Relaxed structures from a DFT study of As on Ga's site near the interface of Al2O3 on As-terminated In0.5Ga0.5As(001)

They can include metastable forms and reference structures, such as a clean host or a free molecule. Learned potentials proposed many of the starting structures, and made any amorphous part.

A periodic cell (Al58As57Ga23H4In24O81), relaxed in r2SCAN:
247
Lattice="11.849 0 0 0 11.7451 0 -0.5169 -0.4714 31.2563" pbc="T T T"
As 0.93 0.731 0.215
As 7.934 2.062 0.236
As 4.119 4.657 0.168
As 8.117 7.721 0.246
As 10.631 4.81 0.384
H 5.223 5.682 0.377
As 0.653 6.482 0.47
As 3.475 9.351 0.628
As 9.601 9.682 0.623
In 5.795 8.696 1.545
In 11.786 2.739 1.558
Ga 2.647 11.46 1.596
Ga 8.511 -0.014 1.715
In 5.721 2.918 1.673
Ga 2.607 5.679 1.853
Ga 9.001 5.919 1.852
In 11.689 8.59 1.869
As 4.101 1.29 3.014
As 10.057 1.368 3.089
As 7.378 4.4 3.109
As 4.183 7.13 3.131
As 7.254 10.156 3.194
As 1.401 4.113 3.277
As 1.394 10.113 3.292
As 10.133 7.271 3.505
Ga 2.842 2.735 4.648
Ga 8.677 2.812 4.574
Ga 2.804 8.565 4.611
In 5.658 11.64 4.632
In 11.554 11.594 4.63
In 5.708 5.698 4.692
In 11.707 5.625 4.775
Ga 8.646 8.736 4.761
As 1.338 1.345 6.051
As 7.307 1.345 6.09
As 4.17 10.019 6.066
As 4.163 4.182 6.173
As 10.008 4.216 6.158
As 1.456 7.162 6.16
As 7.289 7.206 6.159
As 10.033 10.17 6.203
Ga 8.668 -0.094 7.607
In 11.662 2.789 7.606
Ga 2.794 5.687 7.609
Ga 8.68 5.748 7.601
In 11.671 8.646 7.603
As 2.797 11.591 7.631
In 5.771 2.771 7.673
In 5.741 8.668 7.662
As 10.06 1.328 9.074
As 1.413 4.261 9.085
As 7.343 4.295 9.112
As 4.136 7.157 9.081
As 10.047 7.206 9.089
As 7.332 10.182 9.098
As 1.397 10.08 9.168
As 4.201 1.376 9.257
Ga 8.732 2.823 10.537
In 11.652 -0.111 10.576
Ga 2.784 2.861 10.609
In 5.714 5.73 10.6
In 11.63 5.71 10.554
Ga 2.798 8.581 10.587
Ga 8.702 8.712 10.566
In 5.8 -0.14 10.674
As 1.391 1.392 12.019
As 1.367 7.158 12.036
As 7.313 7.234 12.022
As 4.187 10.045 12.019
As 7.401 1.415 12.062
As 10.085 4.213 12.063
As 4.135 4.276 12.121
As 10.084 10.167 12.061
Ga 2.795 -0.157 13.324
Ga 8.666 5.719 13.418
Ga 8.788 -0.012 13.514
Ga 2.675 5.688 13.536
In -0.18 8.661 13.525
In -0.163 2.798 13.629
In 5.808 2.846 13.583
In 5.761 8.639 13.626
As 4.145 1.248 14.801
As 1.431 10.256 14.84
As 9.976 7.148 14.888
As 7.426 10.278 14.907
As 4.008 7.132 14.974
As 7.328 4.431 15.075
As 10.14 1.348 15.178
As 1.393 4.251 15.173
Ga 8.791 8.788 16.334
Ga 2.854 8.876 16.308
In 5.635 -0.196 16.381
Ga 2.788 2.518 16.426
Ga 8.708 2.943 16.482
In 11.53 5.794 16.501
In -0.081 -0.227 16.644
In 5.525 5.725 16.6
As 0.761 7.98 17.525
As 6.589 7.982 17.522
H 8.427 0.336 17.738
As 2.137 0.58 17.803
As 7.323 1.376 17.769
As 4.567 3.511 17.77
As 4.682 9.618 17.89
As 10.647 9.469 17.95
As 9.985 4.519 18.25
H 1.082 7.687 18.977
Al 3.005 3.969 19.438
O 9.606 -0.229 19.739
O 1.404 4.68 19.744
O 6.878 5.905 19.823
Al -0.168 3.761 19.86
Al 6.921 7.856 19.912
O 0 1.974 19.961
Al 8.633 5.72 19.971
Al 1.577 1.072 20.089
Al 7.468 1.76 20.194
O 6.944 9.627 20.19
O 4.518 0.377 20.313
O 8.774 7.495 20.398
Al 10.405 1.063 20.496
O 9.139 2.348 20.517
Al 8.332 10.684 20.516
O 3.819 5.18 20.555
Al 5.621 10.836 20.604
Al 4.503 1.992 20.749
O 2.74 2.52 20.66
O 6.105 2.818 20.701
O 7.124 0.182 20.944
Al 5.475 5.76 20.874
Al 2.127 5.859 21.034
O 5.455 7.527 21.083
O 1.145 -0.102 21.289
O 2.632 7.536 21.4
O 11.146 3.881 21.585
O 8.742 4.971 21.601
O 0.383 6.407 21.591
Al 9.851 8.258 21.652
O -0.302 8.91 21.84
O 9.134 9.883 21.876
Al 9.339 3.337 22.013
Al 4.143 8.333 22.002
O 4.732 10.05 22.001
O 10.501 0.751 22.274
O 6.241 5.146 22.403
Al 1.081 7.867 22.387
Al 0.657 10.416 22.372
O 4.419 2.674 22.489
Al 6.183 3.345 22.455
O 1.985 4.779 22.492
O 7.798 2.562 22.637
Al 0.185 5.006 22.623
Al 2.712 3.209 22.72
Al 7.928 5.915 22.915
O 9.296 7.176 22.981
O 1.936 9.408 23.032
Al 9.74 10.863 23.215
Al 11.414 1.855 23.333
O 1.241 2.433 23.295
Al 4.796 10.988 23.565
O 5.893 0.755 23.737
O 10.102 3.01 23.671
O 4.106 7.727 23.706
O 11.414 10.742 23.818
O 8.474 0.035 24.003
Al 7.473 1.491 24.008
O 3.534 0.524 24.101
O 1.237 7.301 24.084
O 7.097 7.079 24.213
O 6.12 3.158 24.304
O 11.443 5.181 24.309
Al 4.636 1.951 24.42
O 8.315 4.867 24.378
O 6.137 10.016 24.356
O 9.063 9.452 24.523
O 3.225 3.307 24.6
Al 8.816 7.73 24.615
Al 2.587 8.572 24.556
Al 5.401 7.194 24.77
O 3.771 9.977 24.838
Al 9.959 4.305 24.897
Al 7.717 10.458 24.95
O -0.029 1.411 25.011
Al 6.684 4.631 25.1
Al 1.53 2.403 25.195
O 5.124 5.488 25.254
Al 0.827 6.075 25.315
Al -0.127 -0.277 25.398
Al 3.023 -0.289 25.657
O 7.899 1.668 25.803
Al 3.61 4.621 25.791
O 2.491 5.91 25.928
O 9.576 6.97 25.947
O 1.361 10.746 25.929
Al 5.321 9.856 25.977
O 4.942 1.974 26.248
O 0.985 3.706 26.219
O 2.459 1.311 26.267
O 5.332 8.098 26.302
O 2.244 8.443 26.315
O 9.862 3.46 26.442
O 10.319 0.04 26.477
Al 9.529 1.669 26.595
O 7.111 10.263 26.585
O 6.824 4.092 26.745
Al 6.556 2.329 26.76
O 0.306 6.705 26.898
O 4.416 11.118 26.867
Al 10.597 7.549 27.228
O 11.152 9.248 27.253
Al 1.146 9.558 27.335
O 3.515 3.857 27.433
Al 3.503 2.038 27.521
Al 2.158 6.984 27.466
Al 1.109 3.662 27.96
Al 5.216 7.622 28.036
Al 10.626 10.82 27.984
O 3.845 6.529 28.238
Al 7.691 10.022 28.25
Al 9.697 3.708 28.299
Al 6.763 4.849 28.336
O 9.38 1.933 28.366
O 6.896 2.026 28.427
O 6.599 6.584 28.405
O 8.405 8.468 28.362
O 0.467 11.129 28.366
O 1.85 2.132 28.6
Al 4.752 11.221 28.633
O 11.36 4.108 28.667
O 8.471 4.916 28.748
O 1.692 5.298 28.681
O 1.778 8.443 28.654
O 9.05 11.116 28.714
O 10.346 6.761 28.819
O 4.708 9.16 28.77
O 4.453 1.34 28.886
Al 3.626 4.889 28.958
O 6.546 11.175 29.002
Al 8.445 6.86 29.08
Al 7.998 0.808 29.201
O 5.427 4.106 29.2
O 2.977 11.037 29.173
Al 1.554 0.461 29.338
Al -0.075 5.741 29.319
Al 3.066 9.274 29.577
Al 5.66 2.362 29.698
H 9.516 9.402 30.45

A periodic cell (Al58As57Ga23H4In24O81), relaxed in r2SCAN:
247
Lattice="11.849 0 0 0 11.7451 0 -0.5169 -0.4714 31.2563" pbc="T T T"
As 0.926 0.735 0.215
As 7.921 2.059 0.23
As 4.112 4.651 0.172
As 8.111 7.724 0.259
As 10.632 4.819 0.4
H 5.195 5.701 0.379
As 0.655 6.481 0.489
As 3.468 9.345 0.632
As 9.583 9.69 0.647
In 5.787 8.694 1.55
In 11.782 2.74 1.563
Ga 2.633 11.451 1.597
Ga 8.469 -0.017 1.736
In 5.736 2.946 1.687
Ga 2.597 5.644 1.873
Ga 9.002 5.928 1.868
In 11.682 8.595 1.882
As 4.108 1.306 2.991
As 10.017 1.39 3.075
As 7.389 4.418 3.132
As 4.191 7.098 3.121
As 7.218 10.156 3.229
As 1.392 4.082 3.316
As 1.386 10.118 3.3
As 10.127 7.279 3.523
In 5.669 -0.019 4.647
Ga 8.671 2.823 4.604
Ga 2.831 8.541 4.585
In 11.521 11.636 4.606
Ga 2.914 2.747 4.664
In 5.716 5.705 4.72
In 11.712 5.639 4.794
Ga 8.644 8.751 4.786
As 1.387 1.329 6.069
As 7.299 1.392 6.138
As 4.164 10.055 6.058
As 4.204 4.182 6.206
As 10.035 4.209 6.181
As 1.456 7.18 6.171
As 7.27 7.24 6.186
As 10.044 10.173 6.213
As 1.933 10.761 6.812
Ga 8.657 -0.103 7.6
Ga 2.784 5.679 7.593
Ga 8.652 5.727 7.614
In 11.686 2.787 7.679
In 11.623 8.599 7.671
In 5.737 8.704 7.739
In 5.69 2.698 7.796
As 3.991 1.189 9.041
As 10.041 1.329 9.08
As 1.452 4.263 9.114
As 7.323 4.277 9.111
As 4.135 7.145 9.082
As 9.999 7.165 9.122
As 7.323 10.234 9.142
As 1.411 10.097 9.155
Ga 2.91 2.781 10.526
Ga 8.727 2.838 10.548
In -0.175 -0.059 10.576
In 5.703 0 10.587
In 5.728 5.734 10.608
In 11.645 5.703 10.563
Ga 2.853 8.606 10.591
Ga 8.689 8.731 10.578
As 1.433 1.422 12.004
As 7.388 1.418 12.047
As 1.379 7.187 12.014
As 7.319 7.243 12.031
As 4.231 10.079 12.007
As 10.112 10.176 12.041
As 10.097 4.213 12.07
As 4.142 4.266 12.097
Ga 2.801 -0.157 13.308
Ga 8.678 5.725 13.418
Ga 8.789 -0.006 13.488
Ga 2.691 5.694 13.506
In -0.167 8.67 13.526
In -0.14 2.794 13.62
In 5.818 2.861 13.577
In 5.77 8.658 13.622
As 4.152 1.254 14.789
As 1.445 10.264 14.839
As 9.989 7.156 14.886
As 7.445 10.285 14.901
As 4.019 7.136 14.958
As 7.339 4.439 15.074
As 10.148 1.35 15.161
As 1.405 4.264 15.156
Ga 8.806 8.796 16.331
Ga 2.864 8.874 16.3
In 5.645 -0.187 16.367
Ga 2.8 2.53 16.412
Ga 8.718 2.944 16.472
In 11.543 5.798 16.495
In -0.075 -0.221 16.636
In 5.533 5.732 16.592
As 0.772 7.984 17.523
As 6.601 7.987 17.517
H 8.434 0.34 17.735
As 2.14 0.598 17.798
As 7.331 1.381 17.762
As 4.573 3.519 17.767
As 4.694 9.625 17.88
As 10.66 9.474 17.951
As 9.994 4.522 18.246
H 1.095 7.69 18.975
Al 3.009 3.969 19.436
O 9.606 -0.231 19.74
O 1.408 4.679 19.746
O 6.883 5.904 19.822
Al -0.165 3.76 19.858
Al 6.925 7.854 19.909
O 0.001 1.973 19.964
Al 8.638 5.719 19.969
Al 1.579 1.072 20.087
Al 7.47 1.76 20.186
O 6.946 9.624 20.193
O 4.513 0.375 20.317
O 8.778 7.493 20.399
Al 10.405 1.062 20.495
O 9.139 2.347 20.517
Al 8.332 10.683 20.516
O 3.822 5.178 20.558
Al 5.619 10.833 20.598
O 2.743 2.522 20.668
O 6.107 2.817 20.702
Al 4.506 1.99 20.753
O 7.122 0.182 20.937
Al 5.479 5.757 20.873
Al 2.13 5.857 21.036
O 5.458 7.524 21.083
O 1.147 -0.103 21.287
O 2.635 7.534 21.402
O 11.149 3.879 21.586
O 8.745 4.97 21.6
O 0.386 6.406 21.593
Al 9.852 8.258 21.653
O -0.301 8.909 21.841
O 9.134 9.883 21.877
Al 9.341 3.335 22.012
Al 4.147 8.33 22.002
O 4.734 10.047 22
O 10.502 0.749 22.275
O 6.245 5.144 22.404
Al 1.083 7.866 22.386
Al 0.659 10.416 22.37
O 4.423 2.671 22.494
Al 6.186 3.343 22.457
O 1.987 4.777 22.495
O 7.801 2.562 22.64
Al 0.187 5.005 22.623
Al 2.712 3.205 22.713
Al 7.931 5.913 22.915
O 9.297 7.174 22.984
O 1.937 9.408 23.033
Al 9.743 10.864 23.213
Al 11.416 1.854 23.332
O 1.243 2.429 23.295
Al 4.799 10.986 23.563
O 5.895 0.753 23.739
O 10.104 3.009 23.671
O 4.108 7.726 23.708
O 11.417 10.742 23.818
O 8.476 0.032 24.004
Al 7.476 1.489 24.008
O 3.536 0.522 24.102
O 1.239 7.301 24.084
O 7.098 7.074 24.219
O 6.123 3.158 24.307
O 11.445 5.179 24.31
Al 4.637 1.95 24.418
O 8.318 4.865 24.378
O 6.139 10.012 24.356
O 9.066 9.448 24.526
O 3.225 3.304 24.602
Al 8.819 7.726 24.618
Al 2.588 8.571 24.556
Al 5.402 7.192 24.772
O 3.773 9.975 24.839
Al 9.961 4.303 24.896
Al 7.719 10.454 24.949
O -0.03 1.411 25.012
Al 6.686 4.634 25.1
Al 1.532 2.401 25.195
O 5.123 5.486 25.255
Al 0.828 6.076 25.314
Al -0.125 -0.278 25.397
Al 3.024 -0.292 25.657
O 7.902 1.667 25.802
Al 3.611 4.618 25.791
O 2.49 5.906 25.93
O 1.361 10.743 25.931
O 9.576 6.968 25.954
Al 5.323 9.853 25.977
O 4.943 1.972 26.247
O 0.984 3.7 26.223
O 2.459 1.308 26.268
O 5.333 8.095 26.306
O 2.245 8.44 26.316
O 9.864 3.459 26.443
O 10.322 0.037 26.478
Al 9.532 1.667 26.593
O 7.113 10.258 26.586
O 6.824 4.094 26.746
Al 6.557 2.33 26.754
O 0.308 6.702 26.899
O 4.417 11.114 26.869
Al 10.599 7.544 27.234
O 11.153 9.244 27.258
Al 1.146 9.554 27.336
O 3.517 3.854 27.434
Al 3.504 2.035 27.52
Al 2.157 6.981 27.466
Al 1.106 3.657 27.964
Al 5.215 7.619 28.039
Al 10.628 10.817 27.984
O 3.844 6.524 28.242
Al 9.696 3.706 28.297
Al 6.762 4.845 28.34
Al 7.692 10.018 28.25
O 9.38 1.931 28.365
O 6.897 2.024 28.421
O 6.598 6.581 28.415
O 8.406 8.465 28.372
O 0.469 11.125 28.369
O 1.851 2.129 28.602
Al 4.752 11.217 28.635
O 11.357 4.102 28.675
O 1.691 5.291 28.689
O 1.778 8.44 28.656
O 9.051 11.113 28.714
O 8.469 4.911 28.755
O 10.348 6.756 28.828
O 4.708 9.156 28.775
O 4.452 1.336 28.886
Al 3.624 4.884 28.959
O 6.547 11.172 29.001
Al 8.445 6.857 29.088
Al 7.998 0.806 29.195
O 5.426 4.1 29.205
O 2.977 11.034 29.178
Al 1.555 0.459 29.339
Al -0.076 5.732 29.335
Al 3.064 9.271 29.58
Al 5.663 2.354 29.693
H 9.48 9.436 30.473

A periodic cell (Al58As57Ga23H4In24O81), relaxed in r2SCAN:
247
Lattice="11.849 0 0 0 11.7451 0 -0.5169 -0.4714 31.2563" pbc="T T T"
As 0.929 0.719 0.21
As 7.974 2.051 0.24
As 4.133 4.644 0.179
As 8.138 7.724 0.247
As 10.656 4.806 0.399
H 5.234 5.672 0.39
As 0.681 6.471 0.493
As 3.491 9.358 0.633
As 9.624 9.682 0.631
In 5.812 8.692 1.546
In 11.805 2.727 1.561
Ga 2.649 11.467 1.604
In 5.742 2.894 1.677
Ga 8.544 -0.018 1.75
Ga 2.632 5.658 1.886
Ga 9.02 5.92 1.855
In 11.718 8.593 1.876
As 4.151 1.254 3.012
As 10.109 1.358 3.129
As 7.402 4.384 3.097
As 4.206 7.135 3.133
As 7.267 10.153 3.197
As 1.419 4.075 3.305
As 1.439 10.089 3.298
As 10.156 7.271 3.503
Ga 2.934 2.722 4.637
Ga 8.68 2.796 4.574
In 5.742 5.705 4.67
Ga 2.944 8.64 4.666
Ga 8.658 8.732 4.747
In 5.593 11.508 4.688
In 11.608 11.542 4.659
In 11.734 5.633 4.778
As 7.294 1.306 6.041
As 1.412 1.346 6.088
As 9.975 4.26 6.135
As 1.489 7.187 6.126
As 4.165 4.229 6.16
As 7.273 7.24 6.152
As 3.932 10.232 6.212
As 10.015 10.181 6.206
In 11.675 8.647 7.545
In 5.631 8.772 7.504
Ga 8.648 -0.071 7.615
In 5.782 2.779 7.576
In 11.623 2.838 7.577
Ga 2.774 5.721 7.619
Ga 8.649 5.78 7.597
As 1.951 0.651 8.422
As 4.166 7.188 9.039
As 7.299 10.152 9.04
As 10.055 1.337 9.071
As 1.398 4.28 9.08
As 7.316 4.287 9.094
As 10.047 7.228 9.078
As 1.388 10.084 9.147
As 4.176 1.397 9.194
Ga 8.712 2.821 10.513
In 11.611 5.718 10.545
Ga 8.665 8.717 10.535
In 11.599 -0.149 10.607
Ga 2.785 2.896 10.623
In 5.703 5.751 10.568
Ga 2.831 8.583 10.557
In 5.769 11.55 10.618
As 1.367 1.399 12.006
As 7.337 1.42 12.011
As 10.059 4.217 12.047
As 1.348 7.193 12.003
As 7.298 7.237 12.008
As 4.161 10.056 12.022
As 4.131 4.316 12.118
As 10.012 10.157 12.078
Ga 2.766 -0.135 13.32
Ga 8.65 5.723 13.405
Ga 8.72 0 13.496
Ga 2.65 5.717 13.516
In -0.207 8.67 13.517
In -0.185 2.806 13.614
In 5.786 2.857 13.573
In 5.747 8.645 13.611
As 4.129 1.258 14.795
As 1.409 10.263 14.83
As 9.957 7.149 14.881
As 7.39 10.287 14.909
As 3.99 7.145 14.961
As 10.105 1.354 15.149
As 1.371 4.268 15.149
As 7.313 4.437 15.064
Ga 8.771 8.794 16.321
Ga 2.834 8.884 16.3
In 5.607 -0.186 16.39
Ga 2.772 2.54 16.41
Ga 8.688 2.944 16.474
In 11.512 5.799 16.496
In -0.11 -0.217 16.624
In 5.506 5.733 16.586
As 0.741 7.988 17.516
As 6.573 7.984 17.517
H 8.416 0.336 17.732
As 2.107 0.6 17.782
As 7.312 1.377 17.771
As 4.557 3.522 17.752
As 10.626 9.477 17.935
As 4.66 9.616 17.886
As 9.983 4.514 18.248
H 1.06 7.698 18.97
Al 3.008 3.964 19.437
O 9.606 -0.226 19.74
O 1.407 4.678 19.747
O 6.879 5.904 19.82
Al -0.166 3.762 19.861
Al 6.921 7.854 19.908
O 0 1.976 19.966
Al 8.634 5.717 19.972
Al 1.577 1.074 20.081
Al 7.469 1.758 20.198
O 6.946 9.627 20.184
O 4.52 0.37 20.31
O 8.776 7.493 20.397
Al 10.406 1.064 20.499
O 9.138 2.349 20.52
Al 8.335 10.681 20.516
O 2.747 2.512 20.645
O 3.823 5.175 20.556
Al 5.626 10.833 20.612
O 6.1 2.811 20.705
Al 4.501 1.981 20.761
O 7.128 0.179 20.949
Al 5.477 5.757 20.874
Al 2.133 5.855 21.037
O 5.458 7.525 21.082
O 1.15 -0.105 21.28
O 2.638 7.532 21.4
O 11.147 3.883 21.587
O 8.742 4.969 21.602
O 0.389 6.404 21.593
Al 9.854 8.255 21.652
O -0.297 8.908 21.836
O 9.137 9.88 21.874
Al 9.341 3.336 22.017
Al 4.147 8.33 22.005
O 4.739 10.047 22.006
O 10.506 0.751 22.277
O 6.242 5.142 22.403
Al 1.087 7.866 22.384
Al 0.664 10.415 22.367
O 4.417 2.669 22.495
Al 6.183 3.342 22.459
O 1.99 4.777 22.498
O 7.8 2.56 22.64
Al 0.189 5.005 22.626
Al 2.718 3.213 22.746
Al 7.929 5.913 22.919
O 9.302 7.171 22.982
O 1.945 9.408 23.028
Al 9.746 10.858 23.215
Al 11.418 1.853 23.339
O 1.246 2.429 23.304
Al 4.804 10.983 23.571
O 5.899 0.752 23.738
O 10.107 3.01 23.675
O 4.112 7.722 23.708
O 11.422 10.737 23.814
O 8.481 0.03 24.004
Al 7.479 1.487 24.011
O 3.542 0.519 24.109
O 1.242 7.305 24.082
O 7.103 7.078 24.213
O 6.123 3.155 24.306
O -0.398 5.178 24.314
Al 4.644 1.944 24.43
O 8.318 4.863 24.382
O 6.146 10.014 24.36
O 9.073 9.446 24.522
O 3.232 3.302 24.611
Al 8.826 7.724 24.617
Al 2.593 8.572 24.557
Al 5.407 7.188 24.772
O 3.78 9.971 24.841
Al 9.965 4.305 24.902
O -0.026 1.402 25.015
Al 7.727 10.452 24.954
Al 6.689 4.622 25.109
Al 1.534 2.39 25.208
O 5.131 5.482 25.26
Al 0.831 6.085 25.314
Al -0.121 -0.289 25.397
Al 3.032 -0.297 25.664
O 7.905 1.662 25.806
Al 3.617 4.616 25.802
O 2.491 5.9 25.929
O 9.587 6.962 25.948
O 1.369 10.735 25.926
Al 5.333 9.848 25.982
O 0.989 3.687 26.233
O 2.469 1.301 26.277
O 4.953 1.967 26.256
O 5.341 8.089 26.305
O 2.254 8.434 26.317
O 9.868 3.455 26.445
O 10.325 0.029 26.476
Al 9.539 1.662 26.594
O 7.124 10.25 26.589
Al 6.566 2.319 26.771
O 6.83 4.083 26.753
O 0.312 6.705 26.898
O 4.428 11.11 26.87
Al 10.6 7.542 27.238
O 11.161 9.24 27.256
Al 1.155 9.549 27.337
O 3.526 3.85 27.442
Al 3.513 2.03 27.532
Al 2.161 6.974 27.471
Al 1.116 3.652 27.972
Al 5.222 7.612 28.039
Al 10.638 10.812 27.985
O 3.852 6.517 28.241
Al 9.706 3.698 28.302
Al 6.773 4.842 28.345
Al 7.706 10.006 28.252
O 9.392 1.922 28.365
O 6.91 2.014 28.436
O 6.607 6.578 28.414
O 8.43 8.453 28.355
O 0.479 11.122 28.362
O 1.865 2.125 28.61
Al 4.764 11.209 28.638
O 11.367 4.095 28.679
O 1.698 5.289 28.69
O 1.786 8.436 28.657
O 9.063 11.103 28.716
O 8.481 4.906 28.755
O 10.362 6.748 28.83
O 4.716 9.151 28.771
O 4.468 1.33 28.895
Al 3.634 4.88 28.968
O 6.559 11.16 29.004
Al 8.46 6.851 29.092
Al 8.013 0.792 29.207
O 5.44 4.094 29.21
O 2.986 11.03 29.172
Al 1.563 0.452 29.342
Al -0.067 5.723 29.344
Al 3.073 9.267 29.581
Al 5.676 2.351 29.708
H 9.53 9.415 30.457

A periodic cell (Al58As57Ga23H4In24O81, charge +1, net moment 1 μB), relaxed in r2SCAN:
247
Lattice="11.849 0 0 0 11.7451 0 -0.5169 -0.4714 31.2563" pbc="T T T"
As 0.927 0.737 0.216
As 7.931 2.058 0.228
As 4.116 4.663 0.177
As 8.116 7.728 0.258
As 10.637 4.832 0.4
H 5.194 5.718 0.378
As 0.66 6.492 0.48
As 3.474 9.354 0.634
As 9.59 9.693 0.643
In 11.787 2.749 1.548
In 5.799 8.701 1.535
Ga 2.641 11.463 1.588
Ga 8.477 -0.012 1.724
In 5.743 2.957 1.661
Ga 2.597 5.656 1.866
Ga 9.008 5.94 1.866
In 11.693 8.605 1.874
As 4.116 1.319 2.976
As 10.03 1.395 3.067
As 7.394 4.423 3.118
As 4.191 7.114 3.113
As 7.228 10.159 3.223
As 1.391 4.093 3.311
As 1.398 10.129 3.3
As 10.136 7.293 3.519
In 5.672 -0.016 4.617
Ga 2.919 2.755 4.637
Ga 8.685 2.836 4.575
Ga 2.837 8.554 4.581
In 11.534 11.647 4.602
In 5.724 5.72 4.691
In 11.715 5.653 4.787
Ga 8.655 8.761 4.777
As 1.405 1.347 6.07
As 7.321 1.382 6.103
As 4.181 10.068 6.053
As 4.192 4.207 6.176
As 10.034 4.218 6.166
As 1.463 7.192 6.169
As 7.278 7.242 6.169
As 10.054 10.186 6.21
As 1.964 10.786 6.831
Ga 8.663 -0.097 7.593
Ga 2.785 5.691 7.59
Ga 8.659 5.738 7.597
In 5.755 2.768 7.689
In 11.669 2.785 7.656
In 11.632 8.613 7.663
In 5.734 8.687 7.717
As 10.037 1.33 9.073
As 1.417 4.28 9.091
As 7.334 4.301 9.12
As 4.132 7.147 9.078
As 10.002 7.172 9.109
As 7.337 10.204 9.113
As 4.176 1.37 9.209
As 1.414 10.104 9.166
Ga 8.725 2.831 10.536
In 5.762 -0.123 10.649
In 11.65 -0.072 10.574
Ga 2.788 2.847 10.577
In 5.715 5.741 10.608
In 11.619 5.707 10.564
Ga 2.835 8.59 10.586
Ga 8.69 8.713 10.574
As 1.398 1.407 12.015
As 7.385 1.429 12.046
As 1.363 7.18 12.011
As 7.312 7.239 12.032
As 4.199 10.049 12.025
As 10.097 10.165 12.039
As 10.079 4.21 12.069
As 4.139 4.269 12.099
Ga 2.793 -0.155 13.315
Ga 8.663 5.716 13.422
Ga 8.779 -0.017 13.49
Ga 2.667 5.69 13.51
In -0.183 8.662 13.526
In -0.166 2.796 13.63
In 5.803 2.852 13.588
In 5.763 8.642 13.639
As 4.144 1.246 14.791
As 1.428 10.259 14.827
As 9.978 7.147 14.883
As 7.43 10.284 14.901
As 4.006 7.123 14.952
As 7.326 4.433 15.073
As 10.126 1.346 15.159
As 1.388 4.26 15.153
Ga 8.787 8.785 16.327
Ga 2.85 8.873 16.287
In 5.633 -0.191 16.383
Ga 2.792 2.531 16.408
Ga 8.701 2.94 16.486
In 11.529 5.793 16.502
In -0.098 -0.234 16.626
In 5.514 5.724 16.594
As 0.763 7.979 17.513
As 6.586 7.978 17.508
H 8.426 0.333 17.739
As 2.117 0.593 17.776
As 7.32 1.372 17.775
As 4.566 3.515 17.752
As 10.646 9.465 17.939
As 4.673 9.607 17.865
As 9.986 4.51 18.241
H 1.092 7.697 18.965
Al 3.009 3.959 19.434
O 9.608 -0.238 19.73
O 1.406 4.671 19.739
O 6.874 5.902 19.813
Al -0.164 3.752 19.857
Al 6.918 7.852 19.905
O 0 1.965 19.953
Al 8.628 5.715 19.966
Al 1.577 1.065 20.079
Al 7.465 1.756 20.207
O 6.941 9.626 20.176
O 4.524 0.36 20.301
O 8.773 7.489 20.39
Al 10.405 1.055 20.491
O 9.139 2.342 20.511
Al 8.336 10.676 20.51
O 2.746 2.502 20.634
O 3.82 5.17 20.551
Al 5.633 10.833 20.626
O 6.09 2.806 20.701
Al 4.496 1.969 20.763
Al 5.473 5.756 20.869
O 7.133 0.174 20.955
Al 2.128 5.849 21.032
O 5.454 7.524 21.077
O 1.149 -0.115 21.274
O 2.634 7.526 21.399
O 11.145 3.874 21.58
O 8.739 4.964 21.593
O 0.384 6.399 21.588
Al 9.851 8.248 21.649
O -0.301 8.901 21.836
O 9.133 9.872 21.869
Al 9.338 3.331 22.007
Al 4.142 8.325 22.003
O 4.736 10.043 22.007
O 10.503 0.743 22.268
O 6.238 5.139 22.398
Al 1.082 7.858 22.384
Al 0.66 10.408 22.363
O 4.409 2.661 22.494
Al 6.176 3.339 22.455
O 1.983 4.769 22.491
O 7.792 2.554 22.626
Al 0.182 4.999 22.62
Al 2.71 3.207 22.747
Al 7.926 5.907 22.912
O 9.294 7.165 22.978
O 1.938 9.4 23.028
Al 9.741 10.849 23.211
Al 11.409 1.845 23.333
O 1.239 2.419 23.303
Al 4.796 10.978 23.572
O 5.893 0.748 23.732
O 10.098 3.003 23.665
O 4.106 7.719 23.707
O 11.417 10.736 23.811
O 8.476 0.023 23.999
Al 7.477 1.48 23.999
O 3.535 0.514 24.108
O 1.236 7.295 24.084
O 7.096 7.068 24.215
O 6.117 3.153 24.303
O 11.444 5.171 24.309
Al 4.638 1.939 24.422
O 8.313 4.857 24.372
O 6.138 10.009 24.361
O 9.065 9.441 24.52
O 3.223 3.299 24.608
Al 8.817 7.719 24.613
Al 2.586 8.564 24.555
Al 5.401 7.187 24.772
O 3.77 9.966 24.843
Al 9.957 4.298 24.891
O -0.044 1.404 25.017
Al 7.721 10.449 24.951
Al 6.683 4.627 25.098
Al 1.521 2.389 25.204
O 5.122 5.482 25.256
Al 0.824 6.071 25.315
Al -0.13 -0.289 25.394
Al 3.021 -0.301 25.661
O 7.903 1.662 25.794
Al 3.611 4.614 25.795
O 2.485 5.898 25.932
O 9.574 6.961 25.95
O 1.357 10.736 25.932
Al 5.323 9.847 25.982
O 4.944 1.962 26.248
O 0.98 3.69 26.23
O 2.456 1.299 26.272
O 5.334 8.088 26.308
O 2.24 8.432 26.315
O 9.862 3.454 26.438
O 10.316 0.023 26.475
Al 9.536 1.659 26.582
O 7.115 10.254 26.588
Al 6.56 2.322 26.748
O 6.823 4.086 26.744
O 0.305 6.691 26.906
O 4.415 11.105 26.873
Al 10.595 7.538 27.231
O 11.151 9.236 27.258
Al 1.143 9.545 27.335
O 3.52 3.846 27.435
Al 3.505 2.027 27.52
Al 2.158 6.975 27.465
Al 1.103 3.647 27.969
Al 5.216 7.611 28.04
Al 10.626 10.808 27.983
O 3.844 6.518 28.243
Al 9.695 3.7 28.286
Al 6.761 4.836 28.339
Al 7.691 10.012 28.252
O 9.381 1.923 28.357
O 6.9 2.017 28.416
O 6.598 6.572 28.419
O 8.402 8.458 28.374
O 0.466 11.117 28.373
O 1.852 2.122 28.607
Al 4.753 11.211 28.637
O 11.353 4.097 28.678
O 1.692 5.28 28.692
O 1.777 8.432 28.657
O 9.053 11.104 28.72
O 8.468 4.901 28.756
O 10.343 6.751 28.826
O 4.709 9.148 28.78
O 4.452 1.329 28.888
Al 3.624 4.878 28.956
O 6.548 11.169 29.005
Al 8.442 6.847 29.08
Al 8.003 0.8 29.187
O 5.426 4.091 29.209
O 2.977 11.028 29.182
Al 1.555 0.451 29.335
Al -0.075 5.731 29.318
Al 3.063 9.265 29.576
Al 5.666 2.345 29.684
H 9.481 9.438 30.468
